Relaxed structures: Pm-3m YMg(100) on Cmc21 Gd3GaO6(110)

8 cells of YMg(100) on 3 of Gd3GaO6(110), with [011] along [001]; the film is strained by +1.3% and −0.4% in the plane and −0.4% along its normal. The learned potential PET-MAD placed the film on the substrate, for up to three pairs of terminations. DFT then relaxed up to 6 Å on each side of the interface, with the rest of the substrate held and the rest of the film rigid, and the same atoms of each slab alone.

The strained slab of Pm-3m YMg(100) alone (32 Mg and 32 Y atoms), relaxed in r2SCAN+rVV10:
64
Lattice="5.4484 0 0 0 21.4222 0 0 0 26.88" pbc="T T F"
Y 3.148 0.308 6.867
Y 0.424 2.986 6.868
Y 3.147 5.664 6.868
Y 0.423 8.34 6.869
Y 3.147 11.017 6.868
Y 0.423 13.696 6.867
Y 3.148 16.372 6.867
Y 0.424 19.051 6.866
Mg 0.423 0.306 8.662
Mg 3.148 2.985 8.663
Mg 0.422 5.662 8.665
Mg 3.148 8.34 8.665
Mg 0.423 11.018 8.664
Mg 3.147 13.695 8.664
Mg 0.423 16.374 8.663
Mg 3.148 19.051 8.662
Y 3.147 0.307 10.531
Y 0.423 2.984 10.532
Y 3.146 5.662 10.532
Y 0.423 8.34 10.532
Y 3.147 11.018 10.532
Y 0.422 13.697 10.532
Y 3.147 16.374 10.531
Y 0.423 19.052 10.531
Mg 0.422 0.307 12.439
Mg 3.146 2.985 12.439
Mg 0.422 5.662 12.439
Mg 3.146 8.34 12.439
Mg 0.422 11.018 12.439
Mg 3.146 13.696 12.439
Mg 0.422 16.374 12.439
Mg 3.146 19.051 12.439
Y 3.146 0.307 14.332
Y 0.422 2.985 14.332
Y 3.146 5.662 14.332
Y 0.422 8.34 14.332
Y 3.146 11.018 14.332
Y 0.422 13.696 14.332
Y 3.146 16.374 14.332
Y 0.422 19.051 14.332
Mg 0.424 0.307 16.194
Mg 3.149 2.985 16.194
Mg 0.424 5.662 16.194
Mg 3.149 8.34 16.194
Mg 0.424 11.018 16.194
Mg 3.149 13.696 16.194
Mg 0.424 16.373 16.194
Mg 3.149 19.051 16.194
Y 3.148 0.305 18.096
Y 0.423 2.983 18.096
Y 3.148 5.661 18.096
Y 0.423 8.338 18.096
Y 3.148 11.016 18.096
Y 0.423 13.694 18.096
Y 3.148 16.372 18.096
Y 0.423 19.049 18.096
Mg 0.426 0.305 20.027
Mg 3.15 2.983 20.027
Mg 0.426 5.661 20.027
Mg 3.15 8.338 20.027
Mg 0.426 11.016 20.027
Mg 3.15 13.694 20.027
Mg 0.426 16.372 20.027
Mg 3.15 19.05 20.027

The interface (18 Ga, 54 Gd, 32 Mg, 108 O and 32 Y atoms), relaxed in r2SCAN+rVV10:
244
Lattice="5.4484 0 0 0 21.4222 0 0 0 48" pbc="T T F"
O 1.18 6.855 6.608
O 1.18 13.996 6.608
O 1.18 21.137 6.608
O 1.304 2.862 6.859
Gd 0.459 4.82 6.886
O 1.304 10.003 6.859
Gd 0.459 11.96 6.886
O 1.304 17.143 6.859
Gd 0.459 19.101 6.886
Ga 0.491 1.279 7.339
Ga 0.491 8.42 7.339
Ga 0.491 15.561 7.339
O 4.146 1.398 7.658
O 4.146 8.539 7.658
O 4.146 15.68 7.658
O 4.213 4.799 8.129
O 4.213 11.94 8.129
O 4.213 19.081 8.129
Gd 2.949 6.745 8.234
Gd 2.949 13.886 8.234
Gd 2.949 21.027 8.234
O 1.555 4.996 8.694
O 1.555 12.137 8.694
O 1.555 19.278 8.694
Gd 2.767 3.044 8.764
Gd 2.767 10.184 8.764
Gd 2.767 17.325 8.764
O 1.464 1.11 9.01
O 1.464 8.251 9.01
O 1.464 15.392 9.01
O 4.154 6.877 10.116
O 4.154 14.018 10.116
O 4.154 21.159 10.116
Gd 0.008 4.856 10.296
Gd 0.008 11.997 10.296
Gd 0.008 19.137 10.296
O 4.22 2.964 10.499
O 4.22 10.104 10.499
O 4.22 17.245 10.499
O 1.492 3.222 10.786
O 1.492 10.363 10.786
O 1.492 17.504 10.786
Gd 0.26 1.367 10.897
Gd 0.26 8.508 10.897
Gd 0.26 15.649 10.897
O 1.312 6.468 11.507
O 1.312 13.609 11.507
O 1.312 20.75 11.507
Ga 3.138 6.652 11.645
Ga 3.138 13.793 11.645
Ga 3.138 20.934 11.645
O 4.097 5.167 12.255
O 4.097 12.308 12.255
O 4.097 19.448 12.255
Gd 2.968 3.183 12.376
Gd 2.968 10.324 12.376
Gd 2.968 17.465 12.376
O 3.892 0.855 12.716
O 3.892 7.995 12.716
O 3.892 15.136 12.716
O 1.168 1.53 13.255
O 1.168 8.67 13.255
O 1.168 15.811 13.255
Gd 0.243 6.341 13.595
Gd 0.243 13.482 13.595
Gd 0.243 20.623 13.595
O 1.372 4.358 13.716
O 1.372 11.499 13.716
O 1.372 18.64 13.716
Ga 0.413 2.873 14.326
Ga 0.413 10.013 14.326
Ga 0.413 17.154 14.326
O 4.043 3.081 14.493
O 4.043 10.222 14.493
O 4.043 17.363 14.493
Gd 2.968 1.04 15.062
Gd 2.968 8.181 15.062
Gd 2.968 15.322 15.062
O 4.209 6.309 15.245
O 4.209 13.449 15.245
O 4.209 20.59 15.245
O 1.485 6.579 15.461
O 1.485 13.72 15.461
O 1.485 20.861 15.461
Gd 2.716 4.657 15.75
Gd 2.716 11.798 15.75
Gd 2.716 18.939 15.75
O 1.372 2.607 15.91
O 1.372 9.748 15.91
O 1.372 16.889 15.91
O 4.097 1.363 17.023
O 4.097 8.504 17.023
O 4.097 15.644 17.023
Gd 5.44 6.453 17.183
Gd 5.44 13.594 17.183
Gd 5.44 20.735 17.183
O 4.209 4.531 17.472
O 4.209 11.672 17.472
O 4.209 18.813 17.472
O 1.485 4.802 17.689
O 1.485 11.943 17.689
O 1.485 19.084 17.689
Gd 0.243 2.929 17.871
Gd 0.243 10.07 17.871
Gd 0.243 17.211 17.871
O 1.318 0.888 18.441
O 1.318 8.029 18.441
O 1.318 15.17 18.441
Ga 3.138 1.097 18.607
Ga 3.138 8.238 18.607
Ga 3.138 15.379 18.607
O 4.097 6.752 19.218
O 4.097 13.893 19.218
O 4.097 21.034 19.218
Gd 2.968 4.769 19.339
Gd 2.968 11.91 19.339
Gd 2.968 19.05 19.339
O 3.892 2.44 19.679
O 3.892 9.581 19.679
O 3.892 16.722 19.679
O 1.168 3.115 20.217
O 1.168 10.256 20.217
O 1.168 17.396 20.217
Gd 0.243 0.786 20.557
Gd 0.243 7.927 20.557
Gd 0.243 15.068 20.557
O 1.372 5.944 20.678
O 1.372 13.084 20.678
O 1.372 20.225 20.678
Ga 0.408 4.46 21.279
Ga 0.408 11.61 21.259
Ga 0.414 18.742 21.271
O 4.042 4.666 21.465
O 4.047 11.791 21.46
O 4.051 18.954 21.454
Gd 2.966 2.62 22.004
Gd 2.976 16.906 22.048
Gd 2.947 9.764 22.072
O 4.206 0.762 22.178
O 4.176 7.899 22.203
O 4.23 15.037 22.233
O 1.49 1.012 22.43
O 1.458 8.123 22.423
O 1.495 15.307 22.42
Gd 2.687 6.232 22.723
Gd 2.75 13.397 22.714
Gd 2.723 20.516 22.708
O 1.387 11.376 22.829
O 1.381 18.51 22.844
O 1.335 4.163 22.874
O 4.061 2.884 23.995
O 4.137 17.222 23.99
Gd 5.443 0.908 24.115
O 4.071 10.121 24.079
Gd 5.399 8.039 24.159
Gd 0.022 15.218 24.198
O 4.21 6.102 24.414
O 4.243 20.468 24.378
O 4.245 13.21 24.48
O 1.501 13.571 24.644
O 1.482 6.305 24.748
O 1.519 20.669 24.736
Gd 0.181 4.441 24.827
Gd 0.375 11.553 24.782
Gd 0.239 18.739 24.802
O 1.277 9.467 25.072
O 1.405 16.833 25.341
O 1.313 2.396 25.587
Ga 3.141 2.666 25.632
Ga 2.962 9.849 25.575
Ga 3.185 17.032 25.62
O 4.185 1.224 26.213
Gd 2.941 13.55 26.229
O 4.092 15.507 26.194
Gd 3.033 6.374 26.273
O 3.929 8.426 26.27
Gd 3.044 20.71 26.263
O 3.823 4.191 26.428
O 2.382 11.415 26.411
O 3.875 18.607 26.38
Mg 0.399 1.721 27.346
Mg 4.545 8.821 28.142
Mg 4.737 15.313 28.074
Mg 1.409 11.314 28.154
Mg 4.514 18.768 28.262
Mg 4.105 4.023 28.404
Mg 1.662 17.072 28.628
Mg 1.058 6.202 28.783
Y 4.289 11.681 30.148
Y 4.181 0.909 30.211
Y 1.52 19.813 30.212
Y 1.324 3.443 30.285
Y 1.584 14.272 30.258
Y 1.459 8.996 30.434
Y 3.952 6.404 30.486
Y 4.288 16.943 30.671
Mg 1.458 0.905 32.243
Mg 4.128 3.595 32.208
Mg 1.308 6.225 32.196
Mg 1.493 11.668 32.222
Mg 4.223 19.727 32.239
Mg 4.201 9.065 32.272
Mg 4.254 14.22 32.255
Mg 1.52 17.034 32.251
Y 4.188 0.933 34.111
Y 1.464 3.611 34.111
Y 4.188 6.288 34.111
Y 1.464 8.966 34.111
Y 4.188 11.644 34.111
Y 1.464 14.322 34.111
Y 4.188 17 34.111
Y 1.464 19.677 34.111
Mg 1.464 0.933 36.004
Mg 4.188 3.611 36.004
Mg 1.464 6.288 36.004
Mg 4.188 8.966 36.004
Mg 1.464 11.644 36.004
Mg 4.188 14.322 36.004
Mg 1.464 17 36.004
Mg 4.188 19.677 36.004
Y 4.187 0.933 37.887
Y 1.463 3.611 37.887
Y 4.187 6.289 37.887
Y 1.463 8.966 37.887
Y 4.187 11.644 37.887
Y 1.463 14.322 37.887
Y 4.187 17 37.887
Y 1.463 19.677 37.887
Mg 1.466 0.934 39.773
Mg 4.191 3.612 39.773
Mg 1.466 6.29 39.773
Mg 4.191 8.968 39.773
Mg 1.466 11.645 39.773
Mg 4.191 14.323 39.773
Mg 1.466 17.001 39.773
Mg 4.191 19.679 39.773
Y 4.19 0.932 41.587
Y 1.466 3.61 41.587
Y 4.19 6.287 41.587
Y 1.466 8.965 41.587
Y 4.19 11.643 41.587
Y 1.466 14.321 41.587
Y 4.19 16.998 41.587
Y 1.466 19.676 41.587

The strained slab of Pm-3m YMg(100) alone (32 Mg and 32 Y atoms), relaxed in r2SCAN+rVV10:
64
Lattice="5.4484 0 0 0 21.4222 0 0 0 26.88" pbc="T T F"
Mg 1.444 0.901 6.806
Mg 4.168 3.579 6.806
Mg 1.444 6.256 6.806
Mg 4.168 8.934 6.806
Mg 1.444 11.612 6.806
Mg 4.168 14.29 6.806
Mg 1.444 16.968 6.806
Mg 4.168 19.645 6.806
Y 4.167 0.901 8.786
Y 1.443 3.579 8.786
Y 4.167 6.256 8.786
Y 1.443 8.934 8.786
Y 4.167 11.612 8.786
Y 1.443 14.29 8.786
Y 4.167 16.968 8.786
Y 1.443 19.645 8.786
Mg 1.443 0.901 10.681
Mg 4.167 3.579 10.681
Mg 1.443 6.257 10.681
Mg 4.167 8.934 10.681
Mg 1.443 11.612 10.681
Mg 4.167 14.29 10.681
Mg 1.443 16.968 10.681
Mg 4.167 19.646 10.681
Y 4.166 0.901 12.55
Y 1.442 3.579 12.55
Y 4.166 6.257 12.55
Y 1.442 8.935 12.55
Y 4.166 11.612 12.55
Y 1.442 14.29 12.55
Y 4.166 16.968 12.55
Y 1.442 19.646 12.55
Mg 1.442 0.901 14.443
Mg 4.166 3.579 14.443
Mg 1.442 6.257 14.443
Mg 4.166 8.935 14.443
Mg 1.442 11.612 14.443
Mg 4.166 14.29 14.443
Mg 1.442 16.968 14.443
Mg 4.166 19.646 14.443
Y 4.166 0.901 16.326
Y 1.441 3.579 16.326
Y 4.166 6.257 16.326
Y 1.441 8.935 16.326
Y 4.166 11.612 16.326
Y 1.441 14.29 16.326
Y 4.166 16.968 16.326
Y 1.441 19.646 16.326
Mg 1.445 0.903 18.211
Mg 4.169 3.58 18.211
Mg 1.445 6.258 18.211
Mg 4.169 8.936 18.211
Mg 1.445 11.614 18.211
Mg 4.169 14.291 18.211
Mg 1.445 16.969 18.211
Mg 4.169 19.647 18.211
Y 4.169 0.9 20.025
Y 1.444 3.578 20.025
Y 4.169 6.256 20.025
Y 1.444 8.933 20.025
Y 4.169 11.611 20.025
Y 1.444 14.289 20.025
Y 4.169 16.967 20.025
Y 1.444 19.645 20.025
